Relaxed structures from a DFT study of one Ar atom in borophosphosilicate glass with three B and two P to 14 Si (modelled as Si28B6P4O75)

They can include metastable forms, forms that only their symmetry keeps from distorting, and reference structures, such as a clean host or a free molecule. Many lattices were held, and may come from another functional. Learned potentials proposed many of the starting structures, and made any amorphous part.

A cell of the film with one added Ar (1 Ar, 6 B, 75 O, 4 P and 28 Si atoms), relaxed in r2SCAN+rVV10:
114
Lattice="11.787 -0.1262 0.1582 -0.1263 11.8653 0.0899 0.1592 0.0905 11.5547" pbc="T T T"
Si 10.946 9.627 0.243
Si 3.943 11.695 0.224
O 9.71 10.624 0.487
O 4.923 1.119 0.589
Si 5.146 2.696 0.561
Ar 10.792 5.489 0.637
O 8.361 0.898 0.808
O 1.596 3.501 0.912
O 8.45 3.244 1.211
Si 5.633 7.273 1.329
O 3.825 10.691 1.477
B 8.624 1.939 1.642
O 4.606 8.464 1.612
O 11.271 8.815 1.586
O 4.982 5.856 1.83
O 0.034 0.18 1.862
O 5.39 3.406 2.028
O 7.053 7.584 2.002
B 4.166 9.607 2.216
P 2.223 3.181 2.32
O 2.945 1.926 2.411
O 3.156 4.456 2.59
P 4.747 4.635 2.772
B 8.116 7.342 2.808
O 8.979 1.747 2.927
B 11.511 8.796 2.903
O 8.543 6.072 3.018
O 1.047 3.362 3.305
O 0.086 7.746 3.31
O 8.768 8.398 3.418
P 11.679 11.473 3.496
O 4.019 9.654 3.584
O 8.333 11.021 3.567
O 10.448 4.365 3.678
O 11.44 9.927 3.721
Si 9.099 0.55 3.998
O 5.167 4.797 4.147
O 1.204 11.865 4.128
O 6.492 9.208 4.232
O 10.689 0.267 4.302
Si 0.061 4.215 4.28
Si 9.326 5.396 4.26
Si 8.055 9.586 4.262
O 0.764 5.625 4.686
Si 5.037 9.525 4.833
Si 11.729 6.911 4.913
O 10.171 6.494 5.129
O 8.256 4.653 5.191
O 8.378 1.048 5.323
Si 1.774 0.053 5.612
O 3.261 0.666 5.709
O 11.505 3.199 5.736
O 5.147 10.891 5.665
O 8.569 9.707 5.794
O 0.448 8.028 5.896
O 4.611 8.37 5.868
O 5.835 1.474 6.121
Si 4.716 0.33 6.335
O 1.554 10.425 6.301
O 0.747 1.03 6.356
Si 7.405 1.441 6.545
Si 7.79 4.439 6.721
Si 0.431 2.546 6.795
O 6.292 5.007 6.928
Si 1.183 8.996 6.956
B 8.542 9.077 7.013
O 7.836 2.879 7.092
O 1.819 3.309 7.109
O 8.557 7.721 7.089
Si 4.131 8.193 7.403
O 2.528 8.257 7.429
O 7.606 0.321 7.685
O 8.807 5.213 7.702
O 4.562 0.054 7.922
O 4.615 6.775 7.941
O 4.037 4.221 8.106
Si 5.233 5.302 8.092
O 0.193 9.164 8.224
O 8.508 9.792 8.17
O 10.221 -0.009 8.295
O 11.297 2.365 8.282
Si 8.982 6.695 8.283
Si 2.453 4.077 8.355
O 4.731 9.34 8.39
O 1.749 5.54 8.563
Si 8.567 11.346 8.61
O 10.514 6.883 8.731
Si 4.179 10.709 9.057
O 0.883 0.578 9.219
Si 11.163 1.004 9.16
O 2.574 10.567 9.287
O 5.981 5.25 9.53
Si 11.487 7.933 9.471
O 8.009 6.953 9.557
O 2.175 3.27 9.759
B 1.693 6.164 9.788
O 0.982 7.301 9.957
O 8.903 3.473 10.197
O 8.214 11.503 10.182
Si 1.625 11.473 10.253
Si 6.912 6.193 10.442
O 4.834 11.053 10.504
O 10.486 1.109 10.625
O 10.664 8.658 10.65
O 2.363 5.608 10.872
Si 2.608 4.018 11.128
O 0.667 10.528 11.111
O 2.763 0.399 11.164
Si 9.336 0.149 11.264
O 6.672 2.967 11.258
P 8.043 3.719 11.339
O 6.02 7.233 11.29
O 4.148 3.657 11.42
O 7.638 5.222 11.563

A cell of the film with one added Ar (1 Ar, 6 B, 75 O, 4 P and 28 Si atoms), relaxed in r2SCAN+rVV10:
114
Lattice="11.787 -0.1262 0.1582 -0.1263 11.8653 0.0899 0.1592 0.0905 11.5547" pbc="T T T"
Si 3.947 11.728 0.226
Si 10.915 9.613 0.259
O 9.688 10.629 0.447
Si 5.184 2.735 0.526
O 4.926 1.163 0.567
O 8.356 0.908 0.812
O 1.635 3.456 0.889
O 8.492 3.259 1.189
Si 5.747 7.332 1.334
Ar 2.099 7.539 1.348
O 3.849 10.745 1.497
B 8.625 1.955 1.638
O 4.846 8.614 1.62
O 11.142 8.816 1.631
O 5.04 5.964 1.902
O 7.208 7.586 1.937
O 11.774 0.04 2.023
O 5.437 3.488 1.971
B 4.252 9.677 2.227
P 2.272 3.21 2.308
O 3.013 1.971 2.454
O 3.189 4.513 2.503
P 4.775 4.684 2.754
B 8.199 7.346 2.827
O 8.945 1.765 2.932
B 11.381 8.799 2.951
O 8.597 6.074 3.06
O 1.097 3.412 3.287
O 11.707 7.62 3.526
O 8.805 8.403 3.484
P 11.635 11.474 3.503
O 4.035 9.673 3.588
O 8.31 11.031 3.58
O 10.475 4.354 3.686
O 11.364 9.939 3.755
Si 9.068 0.569 4.003
O 5.148 4.77 4.148
O 1.175 11.844 4.118
O 6.498 9.174 4.241
O 10.663 0.301 4.307
Si 0.097 4.224 4.28
Si 9.338 5.351 4.297
Si 8.051 9.595 4.286
O 0.774 5.646 4.691
Si 5.045 9.522 4.842
Si 11.684 6.898 4.967
O 8.246 4.58 5.181
O 10.156 6.41 5.238
O 8.348 1.075 5.325
O 3.257 0.631 5.669
O 11.556 3.185 5.724
O 5.18 10.888 5.671
Si 1.643 11.885 5.684
O 8.544 9.755 5.822
O 0.424 8.021 5.932
O 4.591 8.378 5.878
O 5.805 1.481 6.129
Si 4.702 0.318 6.327
O 1.565 10.397 6.297
O 0.74 0.984 6.353
Si 7.375 1.442 6.554
Si 7.77 4.422 6.717
Si 0.457 2.509 6.78
O 6.278 5.012 6.908
Si 1.181 8.985 6.979
B 8.507 9.097 7.025
O 7.801 2.871 7.13
O 1.87 3.232 7.084
O 8.497 7.739 7.065
Si 4.124 8.193 7.416
O 2.52 8.236 7.451
O 7.575 0.302 7.673
O 8.782 5.222 7.679
O 4.512 0.044 7.911
O 4.617 6.776 7.948
O 4.046 4.218 8.102
Si 5.235 5.303 8.088
Si 8.948 6.709 8.247
O 8.493 9.788 8.197
O 10.195 -0.001 8.292
O 11.33 2.346 8.273
Si 2.466 4.025 8.331
O 0.205 9.168 8.257
O 4.721 9.341 8.403
O 1.708 5.467 8.516
Si 8.543 11.351 8.613
O 10.48 6.915 8.679
Si 4.161 10.71 9.067
O 0.854 0.526 9.246
Si 11.155 0.995 9.159
O 2.564 10.541 9.329
O 5.991 5.249 9.522
O 7.997 6.968 9.534
Si 11.461 7.918 9.467
O 2.204 3.203 9.731
B 1.645 6.091 9.739
O 0.92 7.214 9.932
O 8.95 3.51 10.177
O 8.181 11.536 10.178
Si 1.608 11.443 10.293
Si 6.919 6.199 10.431
O 4.83 11.083 10.501
O 10.466 1.128 10.615
O 10.662 8.629 10.668
O 2.335 5.544 10.812
Si 2.625 3.972 11.092
O 2.748 0.396 11.184
O 6.718 2.974 11.228
O 0.668 10.49 11.17
Si 9.318 0.167 11.253
P 8.085 3.738 11.319
O 6.037 7.236 11.29
O 4.181 3.681 11.375
O 7.663 5.235 11.548

A cell of the film with one added Ar (1 Ar, 6 B, 75 O, 4 P and 28 Si atoms), relaxed in r2SCAN+rVV10:
114
Lattice="11.787 -0.1262 0.1582 -0.1263 11.8653 0.0899 0.1592 0.0905 11.5547" pbc="T T T"
Si 3.949 11.709 0.238
Si 10.93 9.618 0.254
Si 5.154 2.726 0.525
O 9.703 10.62 0.535
O 4.941 1.145 0.557
O 8.306 0.892 0.758
O 1.612 3.57 0.988
O 8.438 3.239 1.183
Si 5.638 7.334 1.209
O 4.874 5.895 1.465
O 4.639 8.535 1.539
O 3.84 10.756 1.533
B 8.593 1.924 1.6
O 11.293 8.796 1.583
O 0.095 0.158 1.849
O 5.419 3.492 1.967
O 7.016 7.507 1.997
B 4.196 9.639 2.212
O 3.027 1.995 2.417
P 2.291 3.244 2.368
O 3.222 4.531 2.621
P 4.811 4.807 2.584
B 8.106 7.282 2.769
O 8.961 1.708 2.879
B 11.527 8.782 2.903
O 8.57 6.021 2.959
O 0.097 7.737 3.323
O 1.135 3.389 3.379
O 8.768 8.349 3.356
O 8.345 10.974 3.524
P 11.706 11.461 3.485
O 4.059 9.618 3.58
O 10.473 4.331 3.67
O 11.456 9.917 3.714
O 5.41 5.239 3.83
Si 9.099 0.511 3.95
O 1.214 11.859 4.143
Si 9.322 5.353 4.222
O 6.522 9.135 4.233
Si 8.08 9.534 4.222
O 10.694 0.26 4.26
Si 0.075 4.208 4.306
O 0.753 5.624 4.729
Si 5.072 9.47 4.83
Si 11.701 6.901 4.922
O 10.146 6.464 5.094
O 8.234 4.627 5.155
O 8.38 0.996 5.281
Ar 3.823 3.394 5.302
O 3.301 0.525 5.736
O 11.493 3.178 5.744
O 8.624 9.668 5.744
O 5.232 10.826 5.672
Si 1.653 11.883 5.72
O 0.374 8.013 5.928
O 4.596 8.343 5.87
O 5.865 1.402 6.144
O 1.482 10.399 6.314
Si 4.765 0.238 6.357
O 0.806 1.048 6.37
Si 7.444 1.388 6.53
Si 7.788 4.396 6.692
Si 0.398 2.538 6.822
O 6.268 4.905 6.95
O 8.618 7.677 7.025
Si 1.144 8.969 6.974
B 8.581 9.031 6.958
O 7.875 2.835 7.05
O 1.721 3.363 7.218
O 2.501 8.23 7.413
Si 4.105 8.153 7.399
O 7.675 0.288 7.68
O 8.82 5.177 7.65
O 4.591 6.721 7.892
O 4.495 11.843 8.036
Si 5.217 5.263 8.114
O 8.511 9.73 8.124
O 3.997 4.206 8.21
Si 9.023 6.656 8.227
O 11.216 2.301 8.266
O 0.19 9.144 8.266
Si 2.401 4.114 8.441
O 4.698 9.268 8.427
O 10.141 11.744 8.409
O 1.746 5.6 8.635
Si 8.599 11.268 8.603
O 10.542 6.848 8.723
Si 4.181 10.655 9.089
O 0.893 0.596 9.241
Si 11.154 0.955 9.167
O 2.57 10.562 9.297
O 5.981 5.283 9.54
O 8.05 6.935 9.486
Si 11.459 7.922 9.506
O 2.085 3.318 9.838
B 1.681 6.204 9.868
O 0.93 7.31 10.062
O 8.919 3.522 10.178
O 8.224 11.408 10.173
Si 1.623 11.469 10.265
Si 6.95 6.234 10.402
O 4.823 11.011 10.54
O 10.453 1.072 10.618
O 10.611 8.66 10.661
O 2.373 5.654 10.938
O 0.642 10.52 11.095
O 2.763 0.389 11.18
O 6.671 3.006 11.206
Si 2.592 4.06 11.182
O 6.131 7.38 11.186
Si 9.31 0.109 11.261
P 8.046 3.751 11.314
O 4.131 3.656 11.396
O 7.647 5.259 11.546

A cell of the film with one added Ar (1 Ar, 6 B, 75 O, 4 P and 28 Si atoms), relaxed in r2SCAN+rVV10:
114
Lattice="11.787 -0.1262 0.1582 -0.1263 11.8653 0.0899 0.1592 0.0905 11.5547" pbc="T T T"
Si 3.929 11.722 0.215
Si 10.915 9.638 0.261
O 4.888 1.19 0.476
Si 5.143 2.761 0.481
O 9.699 10.655 0.519
O 8.356 0.942 0.804
O 1.592 3.452 0.916
O 8.426 3.281 1.237
Si 5.617 7.326 1.349
O 3.845 10.775 1.516
O 4.615 8.54 1.626
O 11.234 8.82 1.602
B 8.623 1.972 1.652
O 0.062 0.197 1.874
O 5.382 3.476 1.946
O 4.939 5.928 1.864
O 7.041 7.609 2.025
B 4.175 9.678 2.243
P 2.222 3.181 2.333
O 2.961 1.939 2.458
O 3.14 4.476 2.56
P 4.729 4.661 2.747
B 8.102 7.353 2.831
O 9.007 1.765 2.927
B 11.489 8.812 2.918
O 8.53 6.081 3.027
Ar 5.864 0.754 3.22
O 1.046 3.38 3.313
O 0.064 7.765 3.33
O 8.755 8.399 3.453
P 11.697 11.491 3.507
O 4.02 9.712 3.612
O 8.41 11.023 3.565
O 10.443 4.386 3.675
O 11.431 9.948 3.729
Si 9.126 0.57 4.003
O 5.158 4.76 4.125
O 1.226 11.859 4.142
O 6.491 9.286 4.237
O 10.72 0.31 4.314
Si 0.053 4.231 4.284
Si 9.314 5.404 4.268
Si 8.065 9.613 4.276
O 0.752 5.641 4.701
Si 11.71 6.926 4.931
Si 5.035 9.55 4.861
O 10.154 6.499 5.147
O 8.245 4.657 5.199
O 8.372 1.047 5.321
Si 1.781 0.06 5.629
O 3.267 0.676 5.741
O 11.488 3.209 5.735
O 8.56 9.736 5.814
O 5.121 10.865 5.771
O 0.422 8.045 5.916
O 4.62 8.354 5.857
O 5.833 1.472 6.185
O 1.55 10.436 6.328
Si 4.707 0.334 6.399
O 0.748 1.044 6.353
Si 7.416 1.436 6.56
Si 7.776 4.435 6.728
Si 0.419 2.557 6.792
O 6.266 4.968 6.942
Si 1.176 9.003 6.974
B 8.511 9.087 7.02
O 7.859 2.875 7.099
O 1.799 3.335 7.108
O 8.484 7.729 7.074
Si 4.128 8.192 7.393
O 2.524 8.253 7.419
O 7.62 0.313 7.694
O 8.77 5.23 7.714
O 4.615 6.777 7.935
O 4.531 0.072 7.985
O 4.009 4.236 8.135
Si 5.217 5.302 8.107
O 8.503 9.781 8.192
O 10.225 -0.024 8.304
O 11.288 2.359 8.28
Si 8.929 6.72 8.277
O 0.198 9.172 8.252
Si 2.422 4.094 8.365
O 4.721 9.341 8.384
O 1.714 5.555 8.582
Si 8.572 11.336 8.627
O 10.461 6.932 8.709
Si 4.161 10.691 9.081
O 0.878 0.561 9.214
Si 11.163 0.999 9.16
O 2.558 10.532 9.311
O 5.965 5.274 9.546
Si 11.436 7.953 9.482
O 7.97 6.989 9.557
O 2.133 3.272 9.758
B 1.619 6.157 9.816
O 0.888 7.278 9.997
O 8.96 3.548 10.24
O 8.215 11.508 10.197
Si 1.606 11.454 10.258
Si 6.886 6.229 10.457
O 4.816 11.019 10.531
O 10.485 1.118 10.623
O 10.614 8.687 10.657
O 2.271 5.599 10.906
Si 2.569 4.016 11.129
O 0.644 10.522 11.125
O 2.739 0.391 11.163
O 6.691 3.015 11.212
Si 9.332 0.172 11.276
O 5.998 7.267 11.31
O 4.133 3.723 11.365
P 8.058 3.772 11.354
O 7.629 5.268 11.579

A cell of the film (6 B, 75 O, 4 P and 28 Si atoms), relaxed in r2SCAN+rVV10:
113
Lattice="11.787 -0.1262 0.1582 -0.1263 11.8653 0.0899 0.1592 0.0905 11.5547" pbc="T T T"
Si 3.95 11.695 0.224
Si 10.938 9.627 0.251
O 9.708 10.63 0.498
O 4.928 1.124 0.579
Si 5.163 2.7 0.553
O 8.36 0.909 0.801
O 1.608 3.453 0.927
O 8.479 3.257 1.188
Si 5.635 7.268 1.327
O 3.846 10.692 1.479
B 8.632 1.953 1.63
O 4.604 8.455 1.612
O 11.269 8.815 1.593
O 4.995 5.849 1.838
O 0.047 0.181 1.867
O 5.408 3.4 2.024
O 7.057 7.586 1.992
B 4.169 9.602 2.216
P 2.237 3.161 2.342
O 2.961 1.909 2.458
O 3.17 4.443 2.583
P 4.76 4.623 2.772
B 8.124 7.349 2.794
O 8.978 1.762 2.918
B 11.508 8.802 2.911
O 8.568 6.083 2.993
O 1.064 3.364 3.326
O 0.099 7.759 3.322
O 8.766 8.407 3.41
O 8.333 11.031 3.545
P 11.675 11.476 3.501
O 4.012 9.646 3.583
O 10.467 4.378 3.667
O 11.418 9.933 3.726
Si 9.093 0.56 3.984
O 5.177 4.777 4.149
O 1.196 11.854 4.143
Si 9.337 5.405 4.243
O 6.488 9.223 4.218
Si 8.051 9.599 4.246
O 10.683 0.281 4.296
Si 0.07 4.224 4.287
O 0.77 5.634 4.699
Si 5.034 9.53 4.829
Si 11.732 6.92 4.922
O 10.173 6.501 5.124
O 8.257 4.665 5.167
O 8.361 1.046 5.308
Si 1.765 0.053 5.626
O 3.251 0.669 5.722
O 11.499 3.213 5.744
O 5.138 10.898 5.657
O 8.562 9.729 5.779
O 0.436 8.035 5.914
O 4.619 8.375 5.869
O 5.827 1.478 6.126
Si 4.709 0.332 6.337
O 1.543 10.431 6.329
O 0.736 1.038 6.357
Si 7.402 1.447 6.537
Si 7.785 4.448 6.695
Si 0.424 2.554 6.8
O 6.283 5.003 6.91
Si 1.183 8.994 6.976
B 8.533 9.094 6.995
O 7.841 2.889 7.068
O 1.815 3.313 7.116
O 8.54 7.737 7.064
Si 4.136 8.192 7.402
O 2.532 8.252 7.429
O 7.614 0.338 7.685
O 8.792 5.229 7.68
O 4.562 0.049 7.924
O 4.621 6.773 7.937
O 4.034 4.222 8.102
Si 5.232 5.298 8.083
O 8.505 9.803 8.156
O 10.228 -0.009 8.296
O 11.298 2.368 8.292
Si 8.958 6.712 8.26
O 0.208 9.149 8.258
Si 2.452 4.072 8.366
O 4.734 9.337 8.392
O 1.743 5.531 8.59
Si 8.571 11.353 8.606
O 10.486 6.898 8.721
Si 4.181 10.705 9.059
O 0.888 0.575 9.222
Si 11.169 1.003 9.164
O 2.578 10.56 9.296
O 5.982 5.24 9.52
O 7.978 6.972 9.528
Si 11.463 7.922 9.489
O 2.187 3.254 9.766
B 1.659 6.135 9.823
O 0.92 7.253 10.004
O 8.913 3.473 10.172
O 8.22 11.502 10.18
Si 1.625 11.466 10.258
Si 6.906 6.195 10.427
O 4.84 11.052 10.504
O 10.491 1.106 10.628
O 10.642 8.658 10.663
O 2.328 5.58 10.907
Si 2.608 3.994 11.144
O 0.66 10.521 11.11
O 2.764 0.389 11.173
Si 9.337 0.151 11.265
O 6.688 2.975 11.251
P 8.061 3.726 11.319
O 6.011 7.221 11.287
O 4.157 3.661 11.423
O 7.661 5.231 11.537
